Relaxed structures: P-4m2 CdZnTe2(112) [zincblende (110)] on Fm-3m HfO2(110)

1 cell of CdZnTe2(112) on 3 of HfO2(110), with [1-10] along [1-1-2]; the film is strained by −1.5% and −2.4% in the plane and +1.8% along its normal. The learned potential PET-MAD placed the film on the substrate, for up to three pairs of terminations. DFT then relaxed up to 6 Å on each side of the interface, with the rest of the substrate held and the rest of the film rigid, and the same atoms of each slab alone.

The interface (10 Cd, 33 Hf, 66 O, 20 Te and 10 Zn atoms), relaxed in r2SCAN+rVV10:
139
Lattice="3.5624 5.0379 0 -7.1247 5.0379 0 0 0 56" pbc="T T F"
O -5.343 3.824 7.311
O -1.781 3.824 7.311
O 1.782 3.824 7.311
O -5.343 6.25 7.314
O -1.781 6.25 7.314
O 1.782 6.25 7.314
Hf -3.561 5.034 7.569
Hf 0.001 5.034 7.569
Hf -3.561 10.072 7.569
Hf -1.779 2.517 8.966
Hf -5.342 7.554 8.966
Hf -1.779 7.554 8.966
O 0.001 1.262 9.139
O -3.56 3.763 9.137
O 0.002 3.763 9.137
O -3.561 6.3 9.139
O 0.001 6.3 9.139
O -3.56 8.801 9.137
O -1.78 1.262 10.919
O -5.343 3.783 10.918
O -1.781 3.783 10.918
O 1.782 3.783 10.918
O -5.343 6.3 10.919
O -1.78 6.3 10.919
Hf -0.001 0 10.99
Hf -3.563 5.038 10.99
Hf -0.001 5.038 10.99
O 0 1.26 12.704
Hf -1.781 2.519 12.704
Hf 1.781 2.519 12.704
O -3.562 3.778 12.704
O 0 3.779 12.704
O -3.562 6.297 12.704
O 0 6.297 12.704
Hf -1.781 7.557 12.704
O -3.562 8.816 12.704
Hf 0 0 14.485
O -1.781 1.259 14.485
O -5.344 3.778 14.485
O -1.781 3.778 14.485
O 1.781 3.779 14.485
Hf -3.562 5.038 14.485
Hf 0 5.038 14.485
O -5.343 6.297 14.485
O -1.781 6.297 14.485
O 0 1.26 16.266
Hf -1.781 2.519 16.266
Hf 1.781 2.519 16.266
O -3.562 3.778 16.266
O 0 3.779 16.266
O -3.562 6.297 16.266
O 0 6.297 16.266
Hf -1.781 7.557 16.266
O -3.562 8.816 16.266
Hf 0 0 18.048
O -1.781 1.259 18.048
O -5.344 3.778 18.048
O -1.781 3.778 18.048
O 1.781 3.779 18.048
Hf -3.562 5.038 18.048
Hf 0 5.038 18.048
O -5.343 6.297 18.048
O -1.781 6.297 18.048
O 0 1.26 19.829
Hf -1.781 2.519 19.829
Hf 1.781 2.519 19.829
O -3.562 3.778 19.829
O 0 3.779 19.829
O -3.562 6.297 19.829
O 0 6.297 19.829
Hf -1.781 7.557 19.829
O -3.562 8.816 19.829
O 1.755 4.043 21.407
O -1.853 6.434 21.547
O -5.368 3.942 21.633
Hf 3.471 5.042 21.566
Hf -3.551 5.076 21.582
Hf 0.011 5.061 21.646
O -1.84 1.452 21.732
O -1.744 3.948 21.655
O -5.131 6.531 21.711
O -3.577 3.559 23.329
Hf -1.823 7.559 23.276
O -3.695 8.675 23.294
O 0.15 1.073 23.358
O 0.198 3.556 23.378
Hf -1.638 2.613 23.502
O -0.381 6.08 23.557
O -3.38 6.109 23.68
Hf -5.262 7.319 23.726
O 1.865 6.202 24.936
O -1.778 4.046 25.042
Hf -3.598 9.937 24.994
Hf -3.761 4.626 25.114
O -1.892 8.496 25.132
Hf 0.228 4.91 25.184
O -5.354 5.984 25.291
O 1.917 3.653 25.375
O -0.179 5.438 26.931
Te -0.39 1.639 27.968
Te -3.471 4.38 28.032
Zn -0.839 4.306 28.261
Cd -4.881 6.695 28.578
Zn 2.606 5.698 30.343
Cd -0.951 8.064 30.29
Te 0.008 5.49 30.439
Te -3.715 8.221 30.535
Te -0.027 1.786 32.559
Te -3.794 4.362 32.714
Zn -4.53 6.887 32.692
Cd -1.028 4.371 32.755
Te -3.622 8.103 34.846
Cd 2.585 5.692 34.946
Zn -0.999 8.173 34.951
Te -0.194 5.675 35.053
Te -3.654 4.348 37.121
Zn -1.031 4.417 37.226
Cd -4.572 6.974 37.221
Te -0.227 1.919 37.328
Te -0.124 5.63 39.396
Zn 2.499 5.7 39.501
Cd -1.042 8.257 39.496
Te -3.821 8.24 39.603
Te -0.156 1.874 41.671
Cd -1.074 4.501 41.771
Zn -4.658 6.982 41.776
Te -3.854 4.484 41.878
Te -3.751 8.195 43.946
Cd 2.456 5.784 44.046
Zn -1.128 8.264 44.051
Te -0.327 5.762 44.175
Te -3.77 4.501 46.165
Te -0.332 2.037 46.388
Zn -1.15 4.542 46.398
Cd -4.652 7.153 46.433
Zn 2.088 5.432 48.023
Cd -1.415 7.939 48.043
Te -0.388 5.482 48.721
Te -3.992 8.3 48.903

The strained slab of P-4m2 CdZnTe2(112) [zincblende (110)] alone (10 Cd, 20 Te and 10 Zn atoms), relaxed in r2SCAN+rVV10:
40
Lattice="3.5624 5.0379 0 -7.1247 5.0379 0 0 0 34.56" pbc="T T F"
Te -3.824 4.844 6.729
Te -0.58 2.239 6.943
Zn -1.442 4.558 7.642
Cd -5.046 7.138 7.624
Cd -4.719 3.79 9.163
Zn -1.205 1.209 9.27
Te -0.28 6.17 9.288
Te -3.942 8.799 9.51
Te -0.309 2.41 11.481
Cd -1.247 5.029 11.649
Zn -4.804 7.496 11.649
Te -4.028 4.986 11.662
Te -3.888 8.739 13.774
Cd -1.244 1.29 13.874
Zn -4.828 3.771 13.879
Te -0.461 6.311 13.981
Te -3.921 4.984 16.049
Cd -4.839 7.611 16.149
Zn -1.298 5.054 16.154
Te -0.493 2.556 16.256
Te -0.391 6.266 18.324
Zn -1.33 1.298 18.429
Cd -4.871 3.855 18.424
Te -4.088 8.876 18.531
Te -0.423 2.511 20.599
Cd -1.341 5.138 20.699
Zn -4.925 7.618 20.704
Te -4.12 5.121 20.806
Te -4.018 8.831 22.874
Cd -1.374 1.382 22.974
Zn -4.957 3.863 22.979
Te -0.594 6.398 23.104
Te -4.036 5.137 25.093
Te -0.599 2.673 25.316
Zn -1.417 5.178 25.326
Cd -4.919 7.79 25.361
Zn 1.822 6.068 26.951
Cd -1.682 8.575 26.971
Te -0.655 6.118 27.649
Te -4.259 8.936 27.831
